Relaxed structures from a DFT study of interstitial C next to interstitial C in SiC (P63mc); 4H polytype, on the C site with 4 Si at 1.88 to 1.90 Å and the C site with 4 Si at 1.89 Å

They can include metastable forms, forms that only their symmetry keeps from distorting, and reference structures, such as a clean host or a free molecule. Many lattices were held, and may come from another functional. Learned potentials proposed many of the starting structures, and made any amorphous part.

A supercell with the defect (82 C and 80 Si atoms, charge +2), relaxed in r2SCAN:
162
Lattice="-6.1558 10.6622 0 7.6948 -2.6655 -10.0772 -12.3116 -5.3311 0" pbc="T T T"
Si 0.006 -5.329 -10.069
Si 1.543 -2.661 -10.07
Si -4.614 2.666 -10.071
Si -1.535 2.663 -10.071
Si -3.079 5.329 -10.072
C 0.337 0.193 -8.292
C -3.096 -5.404 -8.204
C -6.124 -5.336 -8.198
C -1.624 -2.825 -8.224
C -4.629 -2.675 -8.175
C 4.619 -2.666 -8.19
C -7.677 -2.648 -8.196
C 1.534 -2.646 -8.177
C -9.237 0.033 -8.204
C -6.227 0.018 -8.204
C -3.261 0.005 -8.225
C 3.187 0.033 -8.207
C -10.784 2.643 -8.198
C -1.529 2.648 -8.177
C -7.692 2.674 -8.192
C -4.614 2.662 -8.18
C 1.619 2.745 -8.208
C -6.154 5.34 -8.179
C -3.082 5.329 -8.186
C -0.008 5.326 -8.192
Si -4.624 -6.264 -7.557
Si -6.168 -3.567 -7.553
Si -2.175 -1.254 -7.55
Si -7.734 -0.875 -7.559
Si 1.737 -0.89 -7.567
Si 4.677 -0.893 -7.561
Si -9.231 1.791 -7.559
Si -6.168 1.785 -7.554
Si 3.12 1.804 -7.558
Si 0.095 1.947 -7.568
Si -7.69 4.434 -7.554
Si -4.619 4.442 -7.555
Si -1.547 4.445 -7.555
Si 1.557 4.499 -7.562
Si -3.074 7.102 -7.555
Si -0.007 7.096 -7.559
Si -3.161 -3.692 -7.543
Si -0.009 -3.551 -7.543
Si -4.778 -0.894 -7.543
C -0.587 -0.346 -7.457
Si -3.085 1.765 -7.543
C -0.909 -0.529 -6.217
C -7.652 -6.23 -5.669
C -3.16 -3.663 -5.652
C -6.177 -3.572 -5.662
C -9.212 -3.537 -5.663
C -2.038 -1.178 -5.67
C -7.736 -0.882 -5.663
C -4.748 -0.908 -5.652
C 1.674 -0.868 -5.676
C -10.765 -0.842 -5.669
C -3.071 1.739 -5.655
C -12.323 1.763 -5.665
C -9.231 1.791 -5.661
C -6.163 1.778 -5.658
C 0.081 1.884 -5.676
C -10.785 4.401 -5.663
C -7.695 4.442 -5.658
C -4.618 4.442 -5.663
C -1.548 4.433 -5.665
C -6.182 7.137 -5.656
C -3.085 7.108 -5.666
Si -9.131 -5.306 -5.026
Si -6.137 -5.343 -5.032
Si -1.636 -2.837 -4.973
Si -7.687 -2.653 -5.032
Si -4.663 -2.696 -5.024
Si -10.704 -2.587 -5.027
Si -9.241 0.027 -5.031
Si -6.23 0.01 -5.02
Si -3.272 0 -4.972
Si 0.329 0.191 -4.989
Si -10.785 2.644 -5.034
Si -7.695 2.671 -5.032
Si -4.62 2.665 -5.039
Si -1.532 2.665 -5.034
Si -9.262 5.259 -5.018
Si -6.156 5.331 -5.039
Si -3.08 5.331 -5.04
Si -0.011 5.33 -5.038
Si -4.611 8.006 -5.036
Si -1.537 7.989 -5.04
C -12.315 -0.004 -3.153
C 0.004 0.001 -3.188
C -13.852 2.665 -3.155
C -4.606 2.664 -3.156
C -1.53 2.662 -3.158
C -6.151 5.341 -3.157
C -3.074 5.333 -3.157
C -4.614 8.005 -3.161
C -9.211 -5.321 -3.149
C -10.757 -2.654 -3.148
C -7.688 -2.661 -3.146
C -4.626 -2.674 -3.141
C -9.235 0.006 -3.139
C -6.171 0.006 -3.131
C -3.107 -0.005 -3.121
C -10.777 2.658 -3.142
C -7.689 2.67 -3.137
C -12.306 5.33 -3.147
C -9.237 5.311 -3.131
C -7.714 7.97 -3.123
Si -10.741 -4.429 -2.512
Si -7.676 -4.435 -2.507
Si -12.305 -1.775 -2.521
Si -9.22 -1.773 -2.515
Si -6.158 -1.774 -2.506
Si -3.095 -1.789 -2.501
Si -13.849 0.889 -2.523
Si -10.78 0.884 -2.522
Si -7.701 0.894 -2.507
Si -4.636 0.899 -2.496
Si -1.55 0.893 -2.537
Si -9.238 3.541 -2.509
Si -15.383 3.559 -2.526
Si -12.316 3.555 -2.525
Si -6.134 3.567 -2.541
Si -3.068 3.559 -2.528
Si -10.772 6.21 -2.507
Si -7.695 6.194 -2.497
Si -4.606 6.225 -2.529
Si -6.157 8.869 -2.54
C -6.107 3.582 -0.658
C -10.773 -4.452 -0.633
C -12.302 -1.779 -0.627
C -9.23 -1.789 -0.628
C -6.153 -1.771 -0.613
C -13.843 0.894 -0.627
C -10.78 0.882 -0.625
C -7.698 0.897 -0.593
C -4.617 0.898 -0.61
C -1.536 0.883 -0.642
C -9.23 3.543 -0.595
C -15.39 3.565 -0.638
C -12.323 3.561 -0.634
C -3.051 3.563 -0.638
C -13.842 6.225 -0.615
C -10.767 6.216 -0.613
C -7.688 6.21 -0.611
C -4.596 6.238 -0.64
C -9.238 8.882 -0.616
C -6.161 8.885 -0.646
Si -7.635 2.701 -0.086
Si -13.836 -2.67 -0.011
Si -10.774 -2.68 -0.012
Si -15.377 0.01 -0.009
Si -12.318 -0.006 -0.004
Si -9.251 -0.02 -0.031
Si -3.076 -0.002 -0.002
Si -16.926 2.681 -0.015
Si -13.865 2.672 -0.015
Si -10.803 2.66 -0.034
Si -4.577 2.681 -0.018
Si -15.382 5.333 -0.003
Si -6.123 5.357 -0.019
Si -7.697 7.995 -0.004
Si -6.161 10.652 -0.009
